Relaxed structures from a DFT study of SiI2N(C(CH3)(NCH3))(CH3) adsorbed on Si-terminated MnP-type RhSi(011) (axes b < a < c)

They can include metastable forms and reference structures, such as a clean host or a free molecule. Learned potentials proposed many of the starting structures, and made any amorphous part.

A slab (C4H9I2N2Rh48Si49), relaxed in rev-vdW-DF2 with the first 48 atoms held:
114
Lattice="13.2151 0 0 -5.5688 11.9845 0 0 0 25" pbc="T T F"
Si 12.645 1.027 6
Si 5.431 1.414 6
Si 7.949 4.023 6
Si 0.735 4.41 6
Si 3.253 7.019 6
Si 9.255 7.406 6
Si -1.443 10.016 6
Si 4.559 10.403 6
Rh 10.353 0.718 6.726
Rh 1.421 2.201 6.726
Rh 5.657 3.714 6.726
Rh 9.94 5.197 6.726
Rh 0.961 6.71 6.726
Rh 5.244 8.194 6.726
Rh -3.735 9.707 6.726
Rh 0.548 11.19 6.726
Rh 3.475 0.243 6.992
Rh 7.711 1.756 6.992
Rh -1.221 3.239 6.992
Rh 3.015 4.752 6.992
Rh 7.298 6.235 6.992
Rh -1.681 7.748 6.992
Rh 2.602 9.231 6.992
Rh 6.838 10.744 6.992
Si 3.701 2.543 7.718
Si 9.702 2.93 7.718
Si -0.995 5.539 7.718
Si 5.006 5.926 7.718
Si 7.524 8.535 7.718
Si 0.31 8.922 7.718
Si 2.828 11.531 7.718
Si -4.386 11.918 7.718
Si 0.161 2.173 8.795
Si 6.162 2.559 8.795
Si 8.68 5.169 8.795
Si 1.466 5.556 8.795
Si 3.984 8.165 8.795
Si -3.23 8.552 8.795
Si -0.712 11.161 8.795
Si 5.289 11.548 8.795
Rh 6.848 0.35 9.521
Rh 11.084 1.863 9.521
Rh 2.152 3.346 9.521
Rh 6.388 4.859 9.521
Rh -2.544 6.343 9.521
Rh 1.692 7.856 9.521
Rh 5.975 9.339 9.521
Rh -3.004 10.852 9.521
Rh 4.218 1.392 9.736
Rh 8.441 2.926 9.726
Rh -0.471 4.391 9.732
Rh 3.748 5.918 9.74
Rh 8.044 7.384 9.727
Rh -0.948 8.907 9.734
Rh 3.364 10.41 9.77
Rh 7.568 11.899 9.759
Si 9.132 0.741 10.439
Si 1.916 1.085 10.513
Si 4.43 3.701 10.481
Si 10.462 4.073 10.483
Si -0.269 6.699 10.481
Si 5.763 7.058 10.48
Si 8.263 9.681 10.462
Si 1.057 10.067 10.48
Si 11.695 0.85 11.624
Si 4.743 9.374 11.624
Si -2.378 9.772 11.648
Si 5.613 0.452 11.654
Si 0.913 3.449 11.669
Si 7.017 3.757 11.663
Si 9.436 6.446 11.666
Si 2.31 6.776 11.667
Rh 7.752 1.529 12.233
Rh 3.315 0.156 12.273
Rh -1.385 3.157 12.274
Rh 3.024 4.563 12.276
Rh 7.14 6.129 12.251
Rh -1.694 7.571 12.265
Rh 2.446 9.146 12.276
Rh 6.755 10.567 12.313
Rh 5.033 2.62 12.499
Rh 9.23 4.127 12.472
Rh 0.315 5.63 12.495
Rh 4.546 7.14 12.496
Rh 8.802 8.633 12.487
Rh -0.158 10.142 12.501
Rh 4.183 11.587 12.522
Rh 0.702 1.146 12.582
Si 2.732 2.332 13.033
Si -1.992 5.325 13.031
Si 0.543 7.928 13.049
Si -4.115 10.901 13.038
Si 1.83 11.325 13.024
Si 5.261 4.922 13.056
Si 6.554 8.262 13.17
Si 9.927 1.938 13.275
Si 5.665 11.247 14.354
N 9.855 1.875 15.154
H 10.721 3.762 15.359
H 3.57 9.569 15.383
I -0.237 0.846 15.454
N 4.242 11.558 15.551
H 8.966 3.761 15.667
C 9.899 3.192 15.813
I 6.416 8.864 15.828
C 9.419 0.82 15.863
H 2.368 10.68 16.045
C 3.437 10.429 16.05
H 7.417 0.754 16.559
H 10.116 3.085 16.883
C 8.415 1.005 16.964
H 3.746 10.141 17.067
H 8.368 2.041 17.306
H 8.606 0.345 17.82

A slab (C4H9I2N2Rh48Si49), relaxed in rev-vdW-DF2 with the first 48 atoms held:
114
Lattice="13.2151 0 0 -5.5688 11.9845 0 0 0 25" pbc="T T F"
Si 12.645 1.027 6
Si 5.431 1.414 6
Si 7.949 4.023 6
Si 0.735 4.41 6
Si 3.253 7.019 6
Si 9.255 7.406 6
Si -1.443 10.016 6
Si 4.559 10.403 6
Rh 10.353 0.718 6.726
Rh 1.421 2.201 6.726
Rh 5.657 3.714 6.726
Rh 9.94 5.197 6.726
Rh 0.961 6.71 6.726
Rh 5.244 8.194 6.726
Rh -3.735 9.707 6.726
Rh 0.548 11.19 6.726
Rh 3.475 0.243 6.992
Rh 7.711 1.756 6.992
Rh -1.221 3.239 6.992
Rh 3.015 4.752 6.992
Rh 7.298 6.235 6.992
Rh -1.681 7.748 6.992
Rh 2.602 9.231 6.992
Rh 6.838 10.744 6.992
Si 3.701 2.543 7.718
Si 9.702 2.93 7.718
Si -0.995 5.539 7.718
Si 5.006 5.926 7.718
Si 7.524 8.535 7.718
Si 0.31 8.922 7.718
Si 2.828 11.531 7.718
Si -4.386 11.918 7.718
Si 0.161 2.173 8.795
Si 6.162 2.559 8.795
Si 8.68 5.169 8.795
Si 1.466 5.556 8.795
Si 3.984 8.165 8.795
Si -3.23 8.552 8.795
Si -0.712 11.161 8.795
Si 5.289 11.548 8.795
Rh 6.848 0.35 9.521
Rh 11.084 1.863 9.521
Rh 2.152 3.346 9.521
Rh 6.388 4.859 9.521
Rh -2.544 6.343 9.521
Rh 1.692 7.856 9.521
Rh 5.975 9.339 9.521
Rh -3.004 10.852 9.521
Rh 4.228 1.394 9.725
Rh 8.443 2.926 9.731
Rh -0.473 4.396 9.737
Rh 3.749 5.92 9.745
Rh 8.043 7.38 9.716
Rh -0.949 8.918 9.741
Rh 3.358 10.413 9.785
Rh 7.568 11.888 9.761
Si 9.121 0.732 10.454
Si 1.951 1.076 10.452
Si 4.43 3.702 10.492
Si 10.452 4.09 10.479
Si -0.274 6.712 10.494
Si 5.754 7.068 10.48
Si 8.301 9.663 10.489
Si 1.054 10.068 10.499
Si 11.703 0.82 11.598
Si 9.448 6.48 11.644
Si 4.712 9.395 11.623
Si 5.603 0.453 11.666
Si 0.93 3.487 11.668
Si 6.997 3.762 11.654
Si 2.316 6.796 11.67
Si -2.435 9.812 11.716
Rh 7.136 6.133 12.201
Rh 3.293 0.174 12.251
Rh 7.742 1.549 12.251
Rh -1.378 3.175 12.277
Rh 3.024 4.579 12.284
Rh -1.69 7.597 12.294
Rh 2.441 9.164 12.31
Rh 6.77 10.532 12.314
Rh 0.687 1.17 12.413
Rh 5.024 2.625 12.51
Rh 9.23 4.173 12.485
Rh 0.314 5.65 12.513
Rh 4.558 7.155 12.524
Rh -0.171 10.159 12.513
Rh 8.816 8.644 12.552
Rh 4.199 11.614 12.634
Si 9.94 1.982 13.028
Si 2.698 2.329 13.042
Si -1.991 5.357 13.036
Si 5.258 4.928 13.077
Si 0.543 7.948 13.061
Si 1.827 11.328 13.075
Si 6.555 8.251 13.189
Si -4.233 10.983 13.235
Si 5.819 11.121 14.299
H -2.55 9.929 15.068
N -4.233 11.171 15.082
I 8.084 7.716 15.319
N 12.421 0.175 15.398
C -2.96 10.737 15.691
H -2.22 11.552 15.715
H 10.61 1.17 15.771
C -5.082 11.925 15.784
H 12.049 2.183 15.998
I 4.652 9.775 16.102
C 11.64 1.174 16.153
H -3.127 10.332 16.698
H 0.759 1.678 17
C 0.949 0.596 17.055
H 2.016 0.45 17.228
H 11.594 0.939 17.226
H 0.391 0.21 17.922

A slab (C4H9I2N2Rh48Si49), relaxed in rev-vdW-DF2 with the first 48 atoms held:
114
Lattice="13.2151 0 0 -5.5688 11.9845 0 0 0 25" pbc="T T F"
Si 12.645 1.027 6
Si 5.431 1.414 6
Si 7.949 4.023 6
Si 0.735 4.41 6
Si 3.253 7.019 6
Si 9.255 7.406 6
Si -1.443 10.016 6
Si 4.559 10.403 6
Rh 10.353 0.718 6.726
Rh 1.421 2.201 6.726
Rh 5.657 3.714 6.726
Rh 9.94 5.197 6.726
Rh 0.961 6.71 6.726
Rh 5.244 8.194 6.726
Rh -3.735 9.707 6.726
Rh 0.548 11.19 6.726
Rh 3.475 0.243 6.992
Rh 7.711 1.756 6.992
Rh -1.221 3.239 6.992
Rh 3.015 4.752 6.992
Rh 7.298 6.235 6.992
Rh -1.681 7.748 6.992
Rh 2.602 9.231 6.992
Rh 6.838 10.744 6.992
Si 3.701 2.543 7.718
Si 9.702 2.93 7.718
Si -0.995 5.539 7.718
Si 5.006 5.926 7.718
Si 7.524 8.535 7.718
Si 0.31 8.922 7.718
Si 2.828 11.531 7.718
Si -4.386 11.918 7.718
Si 0.161 2.173 8.795
Si 6.162 2.559 8.795
Si 8.68 5.169 8.795
Si 1.466 5.556 8.795
Si 3.984 8.165 8.795
Si -3.23 8.552 8.795
Si -0.712 11.161 8.795
Si 5.289 11.548 8.795
Rh 6.848 0.35 9.521
Rh 11.084 1.863 9.521
Rh 2.152 3.346 9.521
Rh 6.388 4.859 9.521
Rh -2.544 6.343 9.521
Rh 1.692 7.856 9.521
Rh 5.975 9.339 9.521
Rh -3.004 10.852 9.521
Rh 4.228 1.394 9.726
Rh 8.443 2.926 9.731
Rh -0.473 4.396 9.737
Rh 3.749 5.92 9.745
Rh 8.043 7.38 9.715
Rh -0.949 8.918 9.741
Rh 3.358 10.413 9.785
Rh 7.569 11.888 9.761
Si 9.121 0.732 10.454
Si 1.951 1.076 10.452
Si 4.43 3.702 10.492
Si 10.452 4.09 10.479
Si -0.274 6.712 10.494
Si 5.754 7.067 10.48
Si 8.301 9.662 10.49
Si 1.054 10.068 10.5
Si 11.703 0.82 11.598
Si 9.448 6.482 11.645
Si 4.712 9.396 11.622
Si 5.603 0.453 11.666
Si 0.931 3.489 11.668
Si 6.997 3.763 11.654
Si 2.317 6.796 11.67
Si -2.434 9.813 11.717
Rh 7.137 6.135 12.202
Rh 3.292 0.175 12.252
Rh 7.742 1.549 12.251
Rh -1.378 3.176 12.276
Rh 3.025 4.58 12.284
Rh -1.69 7.598 12.294
Rh 2.442 9.164 12.311
Rh 6.77 10.533 12.313
Rh 0.687 1.171 12.413
Rh 5.024 2.626 12.51
Rh 9.23 4.175 12.485
Rh 0.314 5.651 12.514
Rh 4.558 7.156 12.525
Rh -0.171 10.161 12.514
Rh 8.817 8.646 12.555
Rh 4.198 11.614 12.634
Si 9.941 1.982 13.027
Si 2.699 2.33 13.043
Si -1.991 5.358 13.036
Si 5.258 4.929 13.078
Si 0.543 7.949 13.061
Si 1.828 11.329 13.075
Si 6.555 8.252 13.189
Si -4.234 10.986 13.238
Si 5.816 11.119 14.299
H -2.555 9.938 15.084
N -4.238 11.179 15.084
I 8.089 7.721 15.319
N 12.411 0.176 15.4
C -2.963 10.754 15.697
H -2.224 11.571 15.708
H 10.592 1.151 15.782
C -5.089 11.936 15.783
H 12.021 2.183 15.991
I 4.651 9.765 16.099
C 11.624 1.169 16.155
H -3.129 10.364 16.71
C 0.944 0.621 17.045
H 0.725 1.697 16.993
H 2.018 0.504 17.2
H 11.591 0.94 17.23
H 0.411 0.22 17.921

A slab (C4H9I2N2Rh48Si49), relaxed in rev-vdW-DF2 with the first 48 atoms held:
114
Lattice="13.2151 0 0 -5.5688 11.9845 0 0 0 25" pbc="T T F"
Si 12.645 1.027 6
Si 5.431 1.414 6
Si 7.949 4.023 6
Si 0.735 4.41 6
Si 3.253 7.019 6
Si 9.255 7.406 6
Si -1.443 10.016 6
Si 4.559 10.403 6
Rh 10.353 0.718 6.726
Rh 1.421 2.201 6.726
Rh 5.657 3.714 6.726
Rh 9.94 5.197 6.726
Rh 0.961 6.71 6.726
Rh 5.244 8.194 6.726
Rh -3.735 9.707 6.726
Rh 0.548 11.19 6.726
Rh 3.475 0.243 6.992
Rh 7.711 1.756 6.992
Rh -1.221 3.239 6.992
Rh 3.015 4.752 6.992
Rh 7.298 6.235 6.992
Rh -1.681 7.748 6.992
Rh 2.602 9.231 6.992
Rh 6.838 10.744 6.992
Si 3.701 2.543 7.718
Si 9.702 2.93 7.718
Si -0.995 5.539 7.718
Si 5.006 5.926 7.718
Si 7.524 8.535 7.718
Si 0.31 8.922 7.718
Si 2.828 11.531 7.718
Si -4.386 11.918 7.718
Si 0.161 2.173 8.795
Si 6.162 2.559 8.795
Si 8.68 5.169 8.795
Si 1.466 5.556 8.795
Si 3.984 8.165 8.795
Si -3.23 8.552 8.795
Si -0.712 11.161 8.795
Si 5.289 11.548 8.795
Rh 6.848 0.35 9.521
Rh 11.084 1.863 9.521
Rh 2.152 3.346 9.521
Rh 6.388 4.859 9.521
Rh -2.544 6.343 9.521
Rh 1.692 7.856 9.521
Rh 5.975 9.339 9.521
Rh -3.004 10.852 9.521
Rh 4.219 1.395 9.721
Rh 8.449 2.913 9.738
Rh -0.472 4.396 9.735
Rh 3.748 5.919 9.741
Rh 8.046 7.389 9.725
Rh -0.951 8.912 9.736
Rh 3.348 10.384 9.733
Rh 7.567 11.902 9.793
Si 9.139 0.687 10.512
Si 1.93 1.085 10.501
Si 4.428 3.701 10.481
Si 10.45 4.085 10.486
Si -0.271 6.706 10.488
Si 5.757 7.07 10.458
Si 8.275 9.693 10.468
Si 1.053 10.071 10.476
Si 5.615 0.468 11.642
Si 11.71 0.833 11.624
Si 4.738 9.473 11.632
Si 0.931 3.471 11.663
Si 7.022 3.772 11.656
Si 9.453 6.462 11.654
Si 2.308 6.792 11.664
Si -2.404 9.812 11.68
Rh 3.323 0.186 12.242
Rh 7.149 6.135 12.239
Rh 7.732 1.565 12.269
Rh -1.372 3.188 12.273
Rh 3.021 4.581 12.28
Rh -1.687 7.598 12.283
Rh 2.455 9.177 12.262
Rh 6.802 10.606 12.431
Rh 5.03 2.638 12.501
Rh 9.244 4.178 12.514
Rh 0.317 5.649 12.51
Rh 4.545 7.162 12.478
Rh 8.824 8.637 12.464
Rh -0.157 10.156 12.504
Rh 0.711 1.161 12.555
Rh 4.19 11.656 12.636
Si 2.735 2.342 13.03
Si 5.253 4.941 13.036
Si 0.551 7.954 13.05
Si 6.556 8.279 12.964
Si 1.826 11.343 13.023
Si 9.93 1.996 13.054
Si -1.985 5.369 13.06
Si -4.074 10.93 13.254
Si 6.402 11.049 14.623
H -1.974 11.77 14.805
N -3.761 10.722 15.098
I -0.361 1.364 15.4
C -2.408 11.084 15.547
H -1.75 10.201 15.607
H 5.759 8.53 15.746
N 7.363 9.9 15.724
C -4.528 10.013 15.931
I 4.176 11.004 15.899
H 7.299 7.855 16.292
C 6.663 8.749 16.328
H -2.445 11.595 16.521
H -3.191 8.556 16.764
C -3.893 9.333 17.11
H 6.348 8.956 17.363
H -3.308 10.059 17.69
H 8.587 8.879 17.779

A slab (C4H9I2N2Rh48Si49), relaxed in rev-vdW-DF2 with the first 48 atoms held:
114
Lattice="13.2151 0 0 -5.5688 11.9845 0 0 0 25" pbc="T T F"
Si 12.645 1.027 6
Si 5.431 1.414 6
Si 7.949 4.023 6
Si 0.735 4.41 6
Si 3.253 7.019 6
Si 9.255 7.406 6
Si -1.443 10.016 6
Si 4.559 10.403 6
Rh 10.353 0.718 6.726
Rh 1.421 2.201 6.726
Rh 5.657 3.714 6.726
Rh 9.94 5.197 6.726
Rh 0.961 6.71 6.726
Rh 5.244 8.194 6.726
Rh -3.735 9.707 6.726
Rh 0.548 11.19 6.726
Rh 3.475 0.243 6.992
Rh 7.711 1.756 6.992
Rh -1.221 3.239 6.992
Rh 3.015 4.752 6.992
Rh 7.298 6.235 6.992
Rh -1.681 7.748 6.992
Rh 2.602 9.231 6.992
Rh 6.838 10.744 6.992
Si 3.701 2.543 7.718
Si 9.702 2.93 7.718
Si -0.995 5.539 7.718
Si 5.006 5.926 7.718
Si 7.524 8.535 7.718
Si 0.31 8.922 7.718
Si 2.828 11.531 7.718
Si -4.386 11.918 7.718
Si 0.161 2.173 8.795
Si 6.162 2.559 8.795
Si 8.68 5.169 8.795
Si 1.466 5.556 8.795
Si 3.984 8.165 8.795
Si -3.23 8.552 8.795
Si -0.712 11.161 8.795
Si 5.289 11.548 8.795
Rh 6.848 0.35 9.521
Rh 11.084 1.863 9.521
Rh 2.152 3.346 9.521
Rh 6.388 4.859 9.521
Rh -2.544 6.343 9.521
Rh 1.692 7.856 9.521
Rh 5.975 9.339 9.521
Rh -3.004 10.852 9.521
Rh 8.439 2.923 9.71
Rh -0.472 4.391 9.731
Rh 3.746 5.92 9.713
Rh 8.042 7.386 9.739
Rh -0.949 8.918 9.734
Rh 3.351 10.382 9.732
Rh 7.573 11.913 9.735
Rh 4.237 1.408 9.763
Si 9.125 0.712 10.464
Si 1.95 1.074 10.508
Si 4.439 3.713 10.471
Si 10.445 4.079 10.475
Si -0.268 6.702 10.473
Si 5.751 7.067 10.49
Si 8.256 9.698 10.483
Si 1.063 10.063 10.482
Si 5.613 0.426 11.654
Si 11.697 0.79 11.663
Si 0.94 3.433 11.671
Si 6.968 3.781 11.667
Si 9.422 6.458 11.669
Si 2.316 6.778 11.652
Si 4.735 9.437 11.67
Si -2.395 9.807 11.671
Rh 7.709 1.589 12.202
Rh 3.035 4.564 12.197
Rh 3.294 0.161 12.332
Rh -1.385 3.16 12.255
Rh 7.119 6.134 12.284
Rh -1.68 7.576 12.255
Rh 2.43 9.148 12.271
Rh 6.831 10.563 12.26
Rh 0.701 1.167 12.479
Rh 9.223 4.16 12.485
Rh 0.322 5.622 12.486
Rh 4.536 7.148 12.508
Rh 8.835 8.633 12.504
Rh -0.162 10.152 12.494
Rh 4.132 11.617 12.474
Rh 4.971 2.528 12.614
Si 9.921 1.943 13.032
Si -1.989 5.337 13.018
Si 0.549 7.929 13.048
Si 6.534 8.322 13.04
Si 5.201 4.921 13.105
Si -4.163 10.944 13.07
Si 1.846 11.329 13.106
Si 2.661 2.406 13.256
H 1.298 4.397 14.713
Si 5.1 1.792 14.79
N 2.277 2.588 15.083
H -1.214 10.905 15.436
C 1.309 3.614 15.486
H 0.29 3.202 15.572
N 3.72 0.906 15.681
I 7.048 0.248 15.768
C 2.611 1.623 15.94
H -2.78 11.077 16.235
C -1.771 11.506 16.168
I 5.427 3.813 16.391
H 1.616 4.076 16.436
H 0.769 0.993 16.843
C 1.767 1.351 17.145
H -1.266 11.435 17.143
H 1.618 2.286 17.705
H 2.23 0.62 17.813
